Relaxed surfaces of W26C27 (Amm2)

Miller indices refer to the conventional cell with roughly a = 2.8 Å, b = 26.1 Å, c = 15.1 Å. A slab's termination, or an adsorbate's site, needn't be the most stable one. Unless it was free, the lattice is the bulk crystal's, which may come from another functional.

A (001) slab (54 C and 52 W atoms), relaxed in r2SCAN with the first 35 atoms held:
106
Lattice="2.8376 0 0 0 25.9715 0 0 0 28.2755" pbc="T T F"
W 0 5.797 12.443
W 0 8.707 12.448
W 0 11.62 12.397
W 0 14.352 12.397
W 0 17.265 12.448
W 0 20.174 12.443
W 0 0 12.498
W 0 2.899 12.459
W 0 23.072 12.459
C 1.419 1.458 13.313
C 1.419 4.355 13.295
C 1.419 7.263 13.282
C 1.419 10.211 13.306
C 1.419 15.76 13.306
C 1.419 18.709 13.282
C 1.419 21.617 13.295
C 1.419 24.513 13.313
W 0 1.458 14.984
W 0 4.36 14.975
W 0 7.272 14.975
W 0 10.19 14.963
W 0 15.781 14.963
W 0 18.7 14.975
W 0 21.611 14.975
W 0 24.513 14.984
C 1.419 0 15.816
C 1.419 2.909 15.822
C 1.419 5.811 15.817
C 1.419 8.727 15.809
C 1.419 12.986 15.828
C 1.419 17.244 15.809
C 1.419 20.16 15.817
C 1.419 23.062 15.822
C 1.419 11.641 15.854
C 1.419 14.331 15.854
W 0 8.673 7.437
W 0 11.519 7.417
W 0 14.453 7.417
W 0 17.298 7.437
W 0 2.917 7.476
W 0 5.739 7.476
W 0 20.232 7.476
W 0 23.055 7.476
C 1.419 0 8.191
C 1.419 1.358 8.177
C 1.419 7.209 8.215
C 1.419 10.098 8.223
C 1.419 12.986 8.172
C 1.419 15.874 8.223
C 1.419 18.763 8.215
C 1.419 24.613 8.177
C 1.419 4.312 8.272
C 1.419 21.66 8.272
W 0 1.44 9.945
W 0 4.327 9.943
W 0 7.227 9.913
W 0 10.111 9.907
W 0 12.986 9.864
W 0 15.86 9.907
W 0 18.744 9.913
W 0 21.645 9.943
W 0 24.531 9.945
C 1.419 11.557 10.745
C 1.419 14.415 10.745
C 1.419 0 10.824
C 1.419 2.866 10.779
C 1.419 5.783 10.768
C 1.419 8.678 10.768
C 1.419 17.294 10.768
C 1.419 20.188 10.768
C 1.419 23.105 10.779
W 0 0 17.484
W 0 2.888 17.497
W 0 5.784 17.507
W 0 8.686 17.51
W 0 17.286 17.51
W 0 20.188 17.507
W 0 23.083 17.497
W 0 11.55 17.578
W 0 14.421 17.578
C 1.419 1.431 18.321
C 1.419 4.329 18.349
C 1.419 7.229 18.339
C 1.419 18.743 18.339
C 1.419 21.643 18.349
C 1.419 24.541 18.321
C 1.419 10.113 18.366
C 1.419 15.858 18.366
C 1.419 12.986 18.459
W 0 1.466 19.993
W 0 24.505 19.993
W 0 4.314 20.058
W 0 7.206 20.054
W 0 10.099 20.084
W 0 15.873 20.084
W 0 18.766 20.054
W 0 21.658 20.058
W 0 12.986 20.151
C 1.419 2.767 20.68
C 1.419 5.734 20.671
C 1.419 8.641 20.677
C 1.419 11.527 20.748
C 1.419 14.444 20.748
C 1.419 17.331 20.677
C 1.419 20.238 20.671
C 1.419 23.205 20.68

A (031) slab (54 C and 52 W atoms), relaxed in r2SCAN with the first 35 atoms held:
106
Lattice="2.8376 0 0 0 26.2197 0 0 0 28.2179" pbc="T T F"
C 1.419 2.635 12.416
C 1.419 5.542 12.418
C 1.419 8.439 12.445
C 1.419 11.345 12.422
C 1.419 14.254 12.353
C 1.419 17.174 12.374
C 1.419 20.11 12.425
C 1.419 23.063 12.475
C 1.419 25.973 12.525
W 0 4.095 13.243
W 0 12.805 13.237
W 0 15.699 13.205
W 0 18.629 13.232
W 0 1.24 13.299
W 0 6.988 13.272
W 0 9.895 13.274
W 0 21.565 13.272
W 0 24.523 13.327
C 1.419 4.063 14.92
C 1.419 6.978 14.948
C 1.419 12.793 14.92
C 1.419 15.691 14.891
C 1.419 18.603 14.907
C 1.419 21.522 14.944
C 1.419 9.89 14.952
C 1.419 24.467 15.029
W 0 2.593 15.672
W 0 17.141 15.734
W 0 5.513 15.762
W 0 8.432 15.79
W 0 11.344 15.784
W 0 14.242 15.752
W 0 20.051 15.757
W 0 22.937 15.796
C 1.419 25.156 16.184
C 1.419 2.644 7.6
C 1.419 5.566 7.597
C 1.419 8.489 7.585
C 1.419 11.397 7.601
C 1.419 17.21 7.586
C 1.419 20.16 7.609
C 1.419 23.071 7.643
C 1.419 25.961 7.631
W 0 1.197 8.226
W 0 4.108 8.19
W 0 7.033 8.198
W 0 9.922 8.222
W 0 15.912 8.207
W 0 18.734 8.202
W 0 21.623 8.235
W 0 24.519 8.258
C 1.419 12.222 8.593
C 1.419 12.792 9.844
C 1.419 1.187 9.944
C 1.419 4.097 9.906
C 1.419 7.004 9.916
C 1.419 9.875 9.936
C 1.419 15.71 9.863
C 1.419 18.675 9.905
C 1.419 21.605 9.947
C 1.419 24.523 9.976
W 0 2.649 10.741
W 0 5.546 10.732
W 0 14.266 10.675
W 0 17.19 10.709
W 0 20.127 10.745
W 0 8.432 10.761
W 0 11.335 10.765
W 0 23.06 10.8
W 0 25.967 10.801
C 1.419 2.503 17.334
C 1.419 5.476 17.433
C 1.419 14.231 17.434
C 1.419 17.129 17.421
C 1.419 20.025 17.442
C 1.419 25.8 17.365
C 1.419 8.409 17.462
C 1.419 11.324 17.459
C 1.419 22.887 17.482
W 0 1.073 18.169
W 0 3.994 18.228
W 0 6.937 18.285
W 0 9.863 18.304
W 0 12.778 18.291
W 0 15.68 18.271
W 0 18.571 18.276
W 0 21.456 18.311
W 0 24.362 18.301
C 1.419 1.067 19.857
C 1.419 3.998 19.911
C 1.419 6.92 19.972
C 1.419 9.849 19.998
C 1.419 12.768 19.982
C 1.419 15.672 19.964
C 1.419 18.567 19.972
C 1.419 21.47 20.004
C 1.419 24.387 19.97
W 0 2.501 20.622
W 0 5.44 20.699
W 0 8.379 20.743
W 0 14.228 20.749
W 0 17.118 20.745
W 0 22.944 20.745
W 0 25.867 20.682
W 0 11.317 20.756
W 0 20.013 20.757
